Relaxed structures: Fm-3m Au(111) on I41/a SrZnF4(101)

14 cells of Au(111) on 3 of SrZnF4(101), with [11-2] along [1-3-1]; the film is strained by +2.8% and −1.4% in the plane and −1.0% along its normal. The learned potential PET-MAD placed the film on the substrate, for up to three pairs of terminations. DFT then relaxed up to 6 Å on each side of the interface, with the rest of the substrate held and the rest of the film rigid, and the same atoms of each slab alone.

The interface (Au70F96Sr24Zn24), relaxed in r2SCAN+rVV10:
214
Lattice="8.14 6.3808 0 -8.14 6.3808 0 0 0 44.8" pbc="T T F"
F -3.741 7.096 7.17
F 1.685 7.096 7.17
F 7.112 7.096 7.17
Zn -0.06 2.124 7.946
F -4.15 3.637 7.932
F 1.277 3.637 7.932
Zn -2.773 8.505 7.946
Zn 2.653 8.505 7.946
F -1.437 10.018 7.932
F -1.223 3.663 8.172
F 4.203 3.663 8.172
F 1.49 10.044 8.172
Sr -5.249 5.718 8.544
Sr 0.178 5.718 8.544
Sr 5.604 5.718 8.544
F 1.435 1.212 8.807
F -1.279 7.593 8.807
F 4.148 7.593 8.807
F -1.191 1.173 9.814
F -3.905 7.554 9.814
F 1.522 7.554 9.814
Sr -2.759 3.136 9.9
Sr 2.667 3.136 9.9
Sr -0.046 9.517 9.9
F -1.695 5.376 10.336
F 3.732 5.376 10.336
F 1.019 11.756 10.336
F -4.437 4.763 10.687
F 0.99 4.763 10.687
F -1.723 11.144 10.687
Zn 0.089 0.459 11.107
Zn -2.624 6.84 11.107
Zn 2.802 6.84 11.107
F 1.324 1.881 11.53
F -1.389 8.261 11.53
F 4.038 8.261 11.53
F -1.376 3.1 11.95
F -4.09 9.481 11.95
F 1.337 9.481 11.95
Zn -5.427 4.379 12.31
Zn 0 4.379 12.31
Zn 5.427 4.379 12.31
F -3.623 6.666 12.744
F 1.803 6.666 12.744
F 7.23 6.666 12.744
F -6.336 5.867 13.12
F -0.91 5.867 13.12
F 4.517 5.867 13.12
Sr -5.427 8.146 13.538
Sr 0 8.146 13.538
Sr 5.427 8.146 13.538
F -4.061 3.859 13.56
F 1.366 3.859 13.56
F -1.348 10.239 13.56
F -1.366 3.44 14.744
F 4.061 3.44 14.744
F 1.348 9.821 14.744
Sr -2.713 5.533 14.766
Sr 2.713 5.533 14.766
Sr 0 11.914 14.766
F 0.91 1.431 15.184
F -1.803 7.812 15.184
F 3.623 7.812 15.184
F -4.517 7.013 15.559
F 0.91 7.013 15.559
F 6.336 7.013 15.559
Zn 0 2.919 15.994
Zn -2.713 9.3 15.994
Zn 2.713 9.3 15.994
F -4.061 4.214 16.391
F 1.366 4.214 16.391
F -1.348 10.595 16.391
F -6.792 5.392 16.824
F -1.366 5.393 16.824
F 4.061 5.392 16.824
Zn -5.427 6.687 17.222
Zn 0 6.687 17.222
Zn 5.427 6.687 17.222
F -0.91 2.593 17.656
F -3.623 8.974 17.656
F 1.803 8.974 17.656
F 1.803 1.794 18.031
F -0.91 8.175 18.031
F 4.517 8.175 18.031
Sr -2.713 4.073 18.45
Sr 2.713 4.073 18.45
Sr 0 10.454 18.45
F -4.061 6.166 18.471
F 1.366 6.166 18.471
F 6.792 6.166 18.471
Sr 0 1.46 19.677
F -6.792 5.747 19.655
F -1.366 5.747 19.655
F 4.061 5.747 19.655
Sr -2.713 7.84 19.677
Sr 2.713 7.84 19.677
F -4.517 3.739 20.096
F 0.91 3.739 20.096
F -1.803 10.12 20.096
F -1.804 2.94 20.471
F 3.623 2.94 20.471
F 0.91 9.321 20.471
Zn -5.419 5.242 20.891
Zn -0.006 5.231 20.9
Zn 5.422 5.231 20.901
F -3.994 6.449 21.296
F 1.43 6.433 21.28
F 6.848 6.446 21.286
F 1.398 1.294 21.737
F -1.321 7.679 21.734
F 4.105 7.673 21.73
Zn -2.726 2.63 22.122
Zn 2.702 2.643 22.122
Zn -0.023 9.033 22.117
F -0.874 4.927 22.593
F 4.538 4.91 22.582
F 1.826 11.291 22.564
F -3.576 4.09 23.01
F 1.826 4.063 23.042
F -0.9 10.465 23.021
F -1.244 2.1 23.213
F -3.949 8.491 23.206
F 1.454 8.479 23.2
Sr -8.117 6.382 23.38
Sr -2.674 6.403 23.398
Sr 2.728 6.381 23.38
Sr -0.107 3.74 24.605
F 4.036 8.131 24.596
F -1.355 8.161 24.648
Sr -2.805 10.123 24.602
Sr 2.645 10.112 24.554
F 1.289 1.743 24.665
F -4.359 5.88 25.034
F 1.042 5.904 25.023
F 6.497 5.918 25.053
F -6.912 5.538 25.441
F 3.952 5.594 25.443
F -1.483 5.62 25.502
Zn -5.641 7.113 25.799
Zn -0.159 7.197 25.826
Zn 5.229 7.184 25.79
F -1.716 2.378 25.925
F -4.318 8.6 25.901
F 1.223 8.638 25.927
Au -3.231 3.041 28.138
Au -4.968 5.333 28.104
Au -2.056 5.713 28.1
Au 3.795 6.68 28.113
Au -0.93 8.442 28.125
Au 0.267 11.208 28.114
Au 1.407 1.191 28.157
Au -0.259 3.469 28.19
Au 2.602 3.977 28.158
Au 5.535 4.374 28.168
Au 0.837 6.193 28.152
Au 6.659 7.074 28.18
Au -3.789 8.035 28.203
Au 2.065 8.973 28.178
Au -0.164 1.789 30.523
Au 2.751 2.256 30.522
Au -1.907 4.077 30.504
Au 1.014 4.535 30.532
Au 3.915 4.994 30.514
Au 6.84 5.436 30.531
Au -6.553 5.889 30.512
Au -3.636 6.352 30.497
Au -0.742 6.803 30.513
Au 2.173 7.261 30.5
Au 5.077 7.726 30.52
Au -2.483 9.091 30.522
Au 0.421 9.537 30.493
Au 3.324 10.007 30.497
Au -0.006 0.113 32.842
Au -1.751 2.392 32.842
Au 1.157 2.848 32.842
Au 4.064 3.304 32.842
Au -3.495 4.671 32.842
Au -0.588 5.127 32.842
Au 2.319 5.582 32.842
Au 5.226 6.038 32.842
Au -5.239 6.95 32.842
Au -2.332 7.405 32.842
Au 0.575 7.861 32.842
Au 3.482 8.317 32.842
Au -1.169 10.14 32.842
Au 1.738 10.596 32.842
Au 1.339 1.175 35.187
Au -3.312 2.998 35.187
Au -0.405 3.453 35.187
Au 2.502 3.909 35.187
Au 5.409 4.365 35.187
Au -5.057 5.277 35.187
Au -2.15 5.732 35.187
Au 0.758 6.188 35.187
Au 3.665 6.644 35.187
Au 6.572 7.1 35.187
Au -3.894 8.011 35.187
Au -0.987 8.467 35.187
Au 1.92 8.923 35.187
Au 0.176 11.202 35.187
Au -0.221 1.775 37.585
Au 2.686 2.231 37.585
Au -1.965 4.054 37.585
Au 0.942 4.51 37.585
Au 3.849 4.966 37.585
Au 6.756 5.422 37.585
Au -6.617 5.877 37.585
Au -3.71 6.333 37.585
Au -0.802 6.789 37.585
Au 2.105 7.245 37.585
Au 5.012 7.7 37.585
Au -2.547 9.068 37.585
Au 0.36 9.524 37.585
Au 3.267 9.979 37.585

The strained slab of Fm-3m Au(111) alone (Au70), relaxed in r2SCAN+rVV10:
70
Lattice="8.14 6.3808 0 -8.14 6.3808 0 0 0 23.04" pbc="T T F"
Au 1.458 1.19 6.827
Au -3.191 3.017 6.828
Au -0.284 3.471 6.828
Au 2.621 3.924 6.827
Au 5.526 4.381 6.828
Au -4.938 5.293 6.827
Au -2.027 5.75 6.827
Au 0.88 6.207 6.828
Au 3.783 6.661 6.827
Au 6.69 7.117 6.828
Au -3.775 8.025 6.826
Au -0.868 8.484 6.828
Au 2.04 8.942 6.828
Au 0.293 11.218 6.828
Au -0.134 1.799 9.197
Au 2.773 2.253 9.197
Au -1.876 4.078 9.197
Au 1.031 4.534 9.197
Au 3.936 4.987 9.196
Au 6.843 5.444 9.197
Au -6.53 5.9 9.197
Au -3.623 6.355 9.197
Au -0.714 6.812 9.197
Au 2.194 7.269 9.198
Au 5.1 7.723 9.197
Au -2.46 9.089 9.197
Au 0.448 9.546 9.197
Au 3.356 10.003 9.197
Au 0.016 0.123 11.524
Au -1.728 2.401 11.524
Au 1.179 2.857 11.524
Au 4.086 3.313 11.524
Au -3.472 4.68 11.524
Au -0.565 5.136 11.524
Au 2.342 5.592 11.524
Au 5.249 6.048 11.524
Au -5.217 6.959 11.524
Au -2.309 7.415 11.524
Au 0.598 7.871 11.524
Au 3.505 8.326 11.524
Au -1.147 10.15 11.524
Au 1.761 10.605 11.524
Au 1.362 1.184 13.869
Au -3.29 3.007 13.869
Au -0.383 3.463 13.869
Au 2.525 3.919 13.869
Au 5.432 4.374 13.869
Au -5.034 5.286 13.869
Au -2.127 5.742 13.869
Au 0.78 6.197 13.869
Au 3.687 6.653 13.869
Au 6.594 7.109 13.869
Au -3.871 8.021 13.869
Au -0.964 8.476 13.869
Au 1.943 8.932 13.869
Au 0.199 11.211 13.869
Au -0.199 1.785 16.267
Au 2.709 2.241 16.267
Au -1.943 4.064 16.267
Au 0.964 4.519 16.267
Au 3.871 4.975 16.267
Au 6.779 5.431 16.267
Au -6.594 5.887 16.267
Au -3.687 6.343 16.267
Au -0.78 6.798 16.267
Au 2.127 7.254 16.267
Au 5.034 7.71 16.267
Au -2.524 9.077 16.267
Au 0.383 9.533 16.267
Au 3.29 9.989 16.267
